Relaxed crystal structures

WReB (Ima2), relaxed in r2SCAN:
{"group": "Ima2", "cell": {"a": 4.653, "b": 5.525, "c": 5.537}, "sites": [["W", "4b", 0.25, 0.1658, 0.67], ["Re", "4b", 0.25, 0.8294, 0.3331], ["B", "4a", 0, 0, 0.0041]]}

WAlB (Cmcm), relaxed in r2SCAN:
{"group": "Cmcm", "cell": {"a": 3.203, "b": 13.916, "c": 3.105}, "sites": [["W", "4c", 0, 0.4098, 0.25], ["Al", "4c", 0, 0.1999, 0.25], ["B", "4c", 0, 0.0345, 0.25]]}

WAlB (Cmcm), relaxed in PBEsol:
{"group": "Cmcm", "cell": {"a": 3.192, "b": 13.915, "c": 3.102}, "sites": [["W", "4c", 0, 0.41, 0.25], ["Al", "4c", 0, 0.1998, 0.25], ["B", "4c", 0, 0.0342, 0.25]]}

WMoAl2B2 (Amm2), relaxed in r2SCAN:
{"group": "Amm2", "cell": {"a": 3.1, "b": 3.204, "c": 13.948}, "sites": [["W", "2a", 0, 0, 0.41], ["Mo", "2b", 0.5, 0, 0.5896], ["Al", "2a", 0, 0, 0.1981], ["Al", "2b", 0.5, 0, 0.7996], ["B", "2a", 0, 0, 0.0331], ["B", "2b", 0.5, 0, 0.965]]}

W3MoAl4B4 (Pmm2), relaxed in r2SCAN:
{"group": "Pmm2", "cell": {"a": 3.103, "b": 3.204, "c": 13.93}, "sites": [["W", "1a", 0, 0, 0.41], ["Mo", "1c", 0.5, 0, 0.5901], ["W", "1b", 0, 0.5, 0.9105], ["W", "1d", 0.5, 0.5, 0.0903], ["Al", "1a", 0, 0, 0.2], ["Al", "1c", 0.5, 0, 0.8], ["Al", "1b", 0, 0.5, 0.6986], ["Al", "1d", 0.5, 0.5, 0.3004], ["B", "1a", 0, 0, 0.0347], ["B", "1c", 0.5, 0, 0.9656], ["B", "1b", 0, 0.5, 0.5336], ["B", "1d", 0.5, 0.5, 0.4656]]}

W3MoAl4B4 (Imm2), relaxed in r2SCAN:
{"group": "Imm2", "cell": {"a": 3.155, "b": 3.152, "c": 27.853}, "sites": [["W", "2a", 0, 0, 0.545], ["W", "2b", 0, 0.5, 0.9552], ["W", "2a", 0, 0, 0.2049], ["Mo", "2b", 0, 0.5, 0.2949], ["Al", "2a", 0, 0, 0.0999], ["Al", "2b", 0, 0.5, 0.3999], ["Al", "2a", 0, 0, 0.6501], ["Al", "2b", 0, 0.5, 0.8492], ["B", "2a", 0, 0, 0.0172], ["B", "2b", 0, 0.5, 0.4827], ["B", "2a", 0, 0, 0.7328], ["B", "2b", 0, 0.5, 0.7666]]}

W3MoAl4B4 (Amm2), relaxed in r2SCAN:
{"group": "Amm2", "cell": {"a": 6.205, "b": 3.203, "c": 13.932}, "sites": [["W", "4c", 0.2494, 0, 0.41], ["Mo", "2a", 0, 0, 0.5906], ["W", "2b", 0.5, 0, 0.5893], ["Al", "4c", 0.2488, 0, 0.1991], ["Al", "2a", 0, 0, 0.8002], ["Al", "2b", 0.5, 0, 0.7997], ["B", "4c", 0.2503, 0, 0.0339], ["B", "2a", 0, 0, 0.9657], ["B", "2b", 0.5, 0, 0.965]]}
